Relaxed structures: Pm-3m BaZrO3(100) on F-43m InAs(110)

3 cells of BaZrO3(100) on 2 of InAs(110), with [010] along [1-10]; the film is strained by +2.6% and −3.2% in the plane and +0.4% along its normal. The learned potential PET-MAD placed the film on the substrate, for up to three pairs of terminations. DFT then relaxed up to 6 Å on each side of the interface, with the rest of the substrate held and the rest of the film rigid, and the same atoms of each slab alone.

The interface (22 As, 15 Ba, 22 In, 45 O and 15 Zr atoms), relaxed in r2SCAN+rVV10:
119
Lattice="4.3047 0 0 0 12.1754 0 0 0 57.6" pbc="T T F"
As 2.158 1.722 7.146
As 2.158 7.81 7.146
In 0.003 0.433 7.878
In 0.003 6.521 7.878
In 2.162 3.034 9.457
In 2.162 9.122 9.457
As 0.009 4.554 9.58
As 0.009 10.642 9.58
In 0.003 0.021 11.732
As 2.156 1.553 11.673
In 0.003 6.109 11.732
As 2.156 7.641 11.673
In 2.152 3.044 13.849
As 0 4.566 13.849
In 2.152 9.132 13.849
As 0 10.653 13.849
In 0 0 16.001
As 2.152 1.522 16.001
In 0 6.088 16.001
As 2.152 7.61 16.001
In 2.152 3.044 18.154
As 0 4.566 18.154
In 2.152 9.132 18.154
As 0 10.653 18.154
In 0 0 20.306
As 2.152 1.522 20.306
In 0 6.088 20.306
As 2.152 7.61 20.306
In 2.152 3.044 22.458
As 0 4.566 22.458
In 2.152 9.132 22.458
As 0 10.653 22.458
As 2.151 1.436 24.536
In 4.302 6.14 24.575
As 2.15 7.688 24.653
In 4.303 12.113 24.662
As 4.3 4.411 26.585
In 2.146 2.903 26.684
In 2.147 9.278 26.8
As 4.3 10.804 26.98
In 0.009 6.27 28.357
As 2.162 7.609 28.817
In 4.295 0.381 29.077
As 2.145 1.868 29.068
O 4.3 11.639 31.097
Zr 2.081 3.389 31.638
O 2.179 5.418 31.553
Zr 2.065 7.468 31.648
Zr 2.12 11.533 31.63
O 0.014 3.363 31.71
O 2.177 9.536 31.724
O 0.017 7.471 31.763
O 2.165 1.338 32.008
Ba 4.245 5.423 33.587
O 2.11 11.425 33.624
Ba 4.274 1.444 33.689
O 2.136 3.514 33.688
O 2.148 7.43 33.694
Ba 4.253 9.413 33.672
O 2.18 1.367 35.737
Zr 2.112 3.415 35.784
O 4.299 3.381 35.793
Zr 2.107 7.449 35.792
O 4.301 7.481 35.785
O 2.189 9.489 35.795
Zr 2.107 11.512 35.785
O 4.296 11.517 35.768
O 2.197 5.433 35.857
Ba 4.272 1.372 37.877
O 2.119 3.401 37.877
Ba 4.272 5.43 37.877
O 2.119 7.46 37.877
Ba 4.272 9.489 37.877
O 2.119 11.518 37.877
O 2.119 1.372 39.983
Zr 2.119 3.401 39.983
O 4.272 3.401 39.983
O 2.119 5.43 39.983
Zr 2.119 7.46 39.983
O 4.272 7.46 39.983
O 2.119 9.489 39.983
Zr 2.119 11.518 39.983
O 4.272 11.518 39.983
Ba 4.272 1.372 42.088
O 2.119 3.401 42.088
Ba 4.272 5.43 42.088
O 2.119 7.46 42.088
Ba 4.272 9.489 42.088
O 2.119 11.518 42.088
O 2.119 1.372 44.194
Zr 2.119 3.401 44.194
O 4.272 3.401 44.194
O 2.119 5.43 44.194
Zr 2.119 7.46 44.194
O 4.272 7.46 44.194
O 2.119 9.489 44.194
Zr 2.119 11.518 44.194
O 4.272 11.518 44.194
Ba 4.272 1.371 46.266
O 2.119 3.402 46.286
Ba 4.272 5.429 46.266
O 2.119 7.461 46.286
Ba 4.272 9.488 46.266
O 2.119 11.519 46.286
O 2.086 1.371 48.388
Zr 2.123 3.4 48.442
O 4.261 3.398 48.436
O 2.086 5.43 48.388
Zr 2.123 7.459 48.442
O 4.261 7.457 48.436
O 2.086 9.488 48.388
Zr 2.123 11.517 48.442
O 4.261 11.515 48.436
Ba 4.279 1.374 50.344
Ba 4.279 5.432 50.344
Ba 4.279 9.491 50.344
O 2.11 3.397 50.484
O 2.11 7.456 50.484
O 2.11 11.514 50.484

The strained slab of Pm-3m BaZrO3(100) alone (15 Ba, 45 O and 15 Zr atoms), relaxed in r2SCAN+rVV10:
75
Lattice="4.3047 0 0 0 12.1754 0 0 0 32" pbc="T T F"
O 2.196 1.381 6.506
O 2.196 5.44 6.506
O 2.196 9.498 6.502
Zr 2.072 3.412 6.694
Zr 2.073 7.47 6.696
Zr 2.07 11.527 6.694
O 0.022 3.41 6.773
O 0.021 7.47 6.775
O 0.022 11.528 6.772
Ba 4.243 1.383 8.619
Ba 4.243 5.441 8.628
Ba 4.243 9.499 8.624
O 2.145 3.408 8.685
O 2.144 7.472 8.686
O 2.145 11.528 8.686
O 2.189 1.382 10.78
Zr 2.103 3.411 10.81
O 4.301 3.411 10.82
O 2.187 5.44 10.773
Zr 2.103 7.47 10.811
O 4.301 7.468 10.821
O 2.188 9.498 10.778
Zr 2.104 11.529 10.81
O 4.302 11.526 10.821
Ba 4.273 1.383 12.89
O 2.12 3.412 12.89
Ba 4.273 5.441 12.89
O 2.12 7.47 12.89
Ba 4.273 9.5 12.89
O 2.12 11.529 12.89
O 2.12 1.383 14.996
Zr 2.12 3.412 14.996
O 4.273 3.412 14.996
O 2.12 5.441 14.996
Zr 2.12 7.47 14.996
O 4.273 7.47 14.996
O 2.12 9.5 14.996
Zr 2.12 11.529 14.996
O 4.273 11.529 14.996
Ba 4.273 1.383 17.102
O 2.12 3.412 17.102
Ba 4.273 5.441 17.102
O 2.12 7.47 17.102
Ba 4.273 9.5 17.102
O 2.12 11.529 17.102
O 2.12 1.383 19.208
Zr 2.12 3.412 19.208
O 4.273 3.412 19.208
O 2.12 5.441 19.208
Zr 2.12 7.47 19.208
O 4.273 7.47 19.208
O 2.12 9.5 19.208
Zr 2.12 11.529 19.208
O 4.273 11.529 19.208
Ba 4.273 1.382 21.279
O 2.12 3.413 21.299
Ba 4.273 5.44 21.279
O 2.12 7.472 21.299
Ba 4.273 9.499 21.279
O 2.12 11.53 21.299
O 2.087 1.382 23.401
O 4.261 3.409 23.45
O 2.087 5.44 23.401
O 4.261 7.467 23.45
O 2.087 9.499 23.401
O 4.261 11.526 23.45
Zr 2.124 3.411 23.455
Zr 2.124 7.47 23.455
Zr 2.124 11.528 23.455
Ba 4.28 1.384 25.358
Ba 4.28 5.443 25.358
Ba 4.28 9.501 25.358
O 2.11 3.408 25.498
O 2.11 7.466 25.498
O 2.11 11.525 25.498

The interface (22 As, 15 Ba, 22 In, 45 O and 15 Zr atoms), relaxed in r2SCAN+rVV10:
119
Lattice="4.3047 0 0 0 12.1754 0 0 0 57.6" pbc="T T F"
As 2.158 1.722 7.03
As 2.158 7.81 7.03
In 0.003 0.433 7.762
In 0.003 6.521 7.762
In 2.162 3.034 9.341
In 2.162 9.122 9.341
As 0.009 4.554 9.464
As 0.009 10.642 9.464
In 0.003 0.021 11.616
As 2.156 1.553 11.557
In 0.003 6.109 11.616
As 2.156 7.641 11.557
In 2.152 3.044 13.733
As 0 4.566 13.733
In 2.152 9.132 13.733
As 0 10.653 13.733
In 0 0 15.885
As 2.152 1.522 15.885
In 0 6.088 15.885
As 2.152 7.61 15.885
In 2.152 3.044 18.038
As 0 4.566 18.038
In 2.152 9.132 18.038
As 0 10.653 18.038
In 0 0 20.19
As 2.152 1.522 20.19
In 0 6.088 20.19
As 2.152 7.61 20.19
In 2.152 3.044 22.342
As 0 4.566 22.342
In 2.152 9.132 22.342
As 0 10.653 22.342
In 4.304 0.053 24.438
As 2.152 7.519 24.411
As 2.152 1.583 24.52
In 4.304 6.003 24.6
In 2.151 9.047 26.511
As 4.303 10.576 26.507
In 2.152 3.167 26.658
As 0 4.674 26.928
In 4.303 0.361 28.177
As 2.151 1.652 28.848
As 2.148 7.832 28.772
In 4.301 6.415 29.167
O 4.303 5.972 31.3
Ba 2.135 3.973 31.6
Ba 2.139 0.055 31.735
O 0.004 1.997 31.688
O 4.303 10.415 31.705
Ba 2.151 8.337 31.815
O 2.157 6.151 33.541
O 0.012 8.17 33.53
O 0.025 4.135 33.632
Zr 4.294 6.133 33.615
O 2.155 2.107 33.725
Zr 4.295 2.085 33.676
Zr 4.3 10.248 33.709
O 2.154 10.219 33.778
O 0.017 0.074 33.953
O 4.301 6.176 35.713
Ba 2.147 0.088 35.832
O 4.302 2.193 35.837
Ba 2.142 4.097 35.798
Ba 2.145 8.201 35.828
O 4.302 10.094 35.835
O 4.3 0.069 37.897
O 2.147 2.098 37.897
Zr 4.3 2.098 37.897
O 4.3 4.128 37.897
O 2.147 6.157 37.897
Zr 4.3 6.157 37.897
O 4.3 8.186 37.897
O 2.147 10.215 37.897
Zr 4.3 10.215 37.897
Ba 2.147 0.069 40.003
O 4.3 2.098 40.003
Ba 2.147 4.128 40.003
O 4.3 6.157 40.003
Ba 2.147 8.186 40.003
O 4.3 10.215 40.003
O 4.3 0.069 42.109
O 2.147 2.098 42.109
Zr 4.3 2.098 42.109
O 4.3 4.128 42.109
O 2.147 6.157 42.109
Zr 4.3 6.157 42.109
O 4.3 8.186 42.109
O 2.147 10.215 42.109
Zr 4.3 10.215 42.109
Ba 2.147 0.069 44.215
O 4.3 2.098 44.215
Ba 2.147 4.128 44.215
O 4.3 6.157 44.215
Ba 2.147 8.186 44.215
O 4.3 10.215 44.215
O 0.043 0.068 46.326
O 2.168 2.095 46.284
Zr 4.286 2.098 46.295
O 0.043 4.126 46.326
O 2.168 6.154 46.284
Zr 4.286 6.156 46.295
O 0.043 8.185 46.326
O 2.168 10.212 46.284
Zr 4.286 10.215 46.295
O 0.02 2.097 48.419
O 0.02 6.155 48.419
O 0.02 10.214 48.419
Ba 2.12 0.071 48.482
Ba 2.12 4.129 48.482
Ba 2.12 8.188 48.482
O 2.206 2.099 50.331
O 2.206 6.157 50.331
O 2.206 10.216 50.331
Zr 4.25 2.098 50.41
Zr 4.25 6.157 50.41
Zr 4.25 10.215 50.41
O 0.075 0.068 50.6
O 0.075 4.127 50.6
O 0.075 8.185 50.6

The strained slab of Pm-3m BaZrO3(100) alone (15 Ba, 45 O and 15 Zr atoms), relaxed in r2SCAN+rVV10:
75
Lattice="4.3047 0 0 0 12.1754 0 0 0 32" pbc="T T F"
O 0.08 2.11 6.505
O 0.08 6.172 6.505
O 0.078 10.231 6.505
Ba 2.06 0.083 6.634
Ba 2.06 4.141 6.635
Ba 2.06 8.2 6.635
Zr 4.276 2.112 8.55
Zr 4.275 6.171 8.549
Zr 4.276 10.23 8.549
O 0.123 0.083 8.608
O 2.192 2.113 8.559
O 0.123 4.142 8.603
O 2.192 6.171 8.56
O 0.123 8.2 8.605
O 2.191 10.229 8.559
Ba 2.13 0.083 10.726
O 0.014 2.114 10.697
Ba 2.13 4.142 10.726
O 0.015 6.171 10.697
Ba 2.13 8.2 10.725
O 0.014 10.229 10.697
O 4.302 0.084 12.793
O 2.15 2.113 12.793
Zr 4.302 2.113 12.793
O 4.302 4.142 12.793
O 2.15 6.172 12.793
Zr 4.302 6.172 12.793
O 4.302 8.201 12.793
O 2.15 10.23 12.793
Zr 4.302 10.23 12.793
Ba 2.15 0.084 14.899
O 4.302 2.113 14.899
Ba 2.15 4.142 14.899
O 4.302 6.172 14.899
Ba 2.15 8.201 14.899
O 4.302 10.23 14.899
O 4.302 0.084 17.005
O 2.15 2.113 17.005
Zr 4.302 2.113 17.005
O 4.302 4.142 17.005
O 2.15 6.172 17.005
Zr 4.302 6.172 17.005
O 4.302 8.201 17.005
O 2.15 10.23 17.005
Zr 4.302 10.23 17.005
Ba 2.15 0.084 19.11
O 4.302 2.113 19.11
Ba 2.15 4.142 19.11
O 4.302 6.172 19.11
Ba 2.15 8.201 19.11
O 4.302 10.23 19.11
O 0.046 0.083 21.221
O 2.171 2.11 21.18
Zr 4.289 2.113 21.19
O 0.046 4.141 21.221
O 2.171 6.169 21.18
Zr 4.289 6.171 21.19
O 0.046 8.2 21.221
O 2.171 10.227 21.18
Zr 4.289 10.23 21.19
O 0.022 2.112 23.315
O 0.022 6.17 23.315
O 0.022 10.229 23.315
Ba 2.123 0.086 23.377
Ba 2.123 4.144 23.377
Ba 2.123 8.203 23.377
O 2.209 2.114 25.227
O 2.209 6.172 25.227
O 2.209 10.23 25.227
Zr 4.253 2.113 25.306
Zr 4.253 6.171 25.306
Zr 4.253 10.23 25.306
O 0.077 0.083 25.496
O 0.077 4.141 25.496
O 0.077 8.2 25.496
